Relaxed structures: Be4IrAl

In Be4IrAl, every Al atom was replaced by Ga or In. Each began in the structure of Be4IrAl, and the atoms and the lattice relaxed within its symmetry.

Be4IrAl (F-43m), relaxed in AM05 (ABINIT):
{"group": "F-43m", "cell": {"a": 6.077}, "sites": [["Al", "4c", 0.25, 0.25, 0.25], ["Be", "16e", 0.1252, 0.1252, 0.6252], ["Ir", "4a", 0, 0, 0]]}

Be4IrAl (F-43m), relaxed in MS-B86bl (VASP):
{"group": "F-43m", "cell": {"a": 6.121}, "sites": [["Al", "4c", 0.25, 0.25, 0.25], ["Be", "16e", 0.1249, 0.1249, 0.6249], ["Ir", "4a", 0, 0, 0]]}

Be4IrAl (F-43m), relaxed in MS2 (GPAW):
{"group": "F-43m", "cell": {"a": 6.098}, "sites": [["Al", "4c", 0.25, 0.25, 0.25], ["Be", "16e", 0.1247, 0.1247, 0.6247], ["Ir", "4a", 0, 0, 0]]}

Be4IrGa (F-43m), relaxed in AM05 (ABINIT):
{"group": "F-43m", "cell": {"a": 6.094}, "sites": [["Be", "16e", 0.1253, 0.1253, 0.6253], ["Ga", "4c", 0.25, 0.25, 0.25], ["Ir", "4a", 0, 0, 0]]}

Be4IrGa (F-43m), relaxed in MS-B86bl (VASP):
{"group": "F-43m", "cell": {"a": 6.139}, "sites": [["Be", "16e", 0.125, 0.125, 0.625], ["Ga", "4c", 0.25, 0.25, 0.25], ["Ir", "4a", 0, 0, 0]]}

Be4IrGa (F-43m), relaxed in MS2 (GPAW):
{"group": "F-43m", "cell": {"a": 6.12}, "sites": [["Be", "16e", 0.1249, 0.1249, 0.6249], ["Ga", "4c", 0.25, 0.25, 0.25], ["Ir", "4a", 0, 0, 0]]}

Be4IrIn (F-43m), relaxed in AM05 (ABINIT):
{"group": "F-43m", "cell": {"a": 6.319}, "sites": [["Be", "16e", 0.1263, 0.1263, 0.6263], ["In", "4c", 0.25, 0.25, 0.25], ["Ir", "4a", 0, 0, 0]]}

Be4IrIn (F-43m), relaxed in MS-B86bl (VASP):
{"group": "F-43m", "cell": {"a": 6.362}, "sites": [["Be", "16e", 0.1259, 0.1259, 0.6259], ["In", "4c", 0.25, 0.25, 0.25], ["Ir", "4a", 0, 0, 0]]}

Be4IrIn (F-43m), relaxed in MS2 (GPAW):
{"group": "F-43m", "cell": {"a": 6.331}, "sites": [["Be", "16e", 0.1256, 0.1256, 0.6256], ["In", "4c", 0.25, 0.25, 0.25], ["Ir", "4a", 0, 0, 0]]}

Be4IrIn (F-43m), held on the lattice of Be4IrAl, relaxed in AM05 (ABINIT):
{"group": "F-43m", "cell": {"a": 6.077}, "sites": [["Be", "16e", 0.126, 0.126, 0.626], ["In", "4c", 0.25, 0.25, 0.25], ["Ir", "4a", 0, 0, 0]]}

Be4IrIn (F-43m), held on the lattice of Be4IrAl, relaxed in MS-B86bl (VASP):
{"group": "F-43m", "cell": {"a": 6.121}, "sites": [["Be", "16e", 0.1258, 0.1258, 0.6258], ["In", "4c", 0.25, 0.25, 0.25], ["Ir", "4a", 0, 0, 0]]}

Be4IrIn (F-43m), held on the lattice of Be4IrAl, relaxed in MS2 (GPAW):
{"group": "F-43m", "cell": {"a": 6.098}, "sites": [["Be", "16e", 0.1255, 0.1255, 0.6255], ["In", "4c", 0.25, 0.25, 0.25], ["Ir", "4a", 0, 0, 0]]}
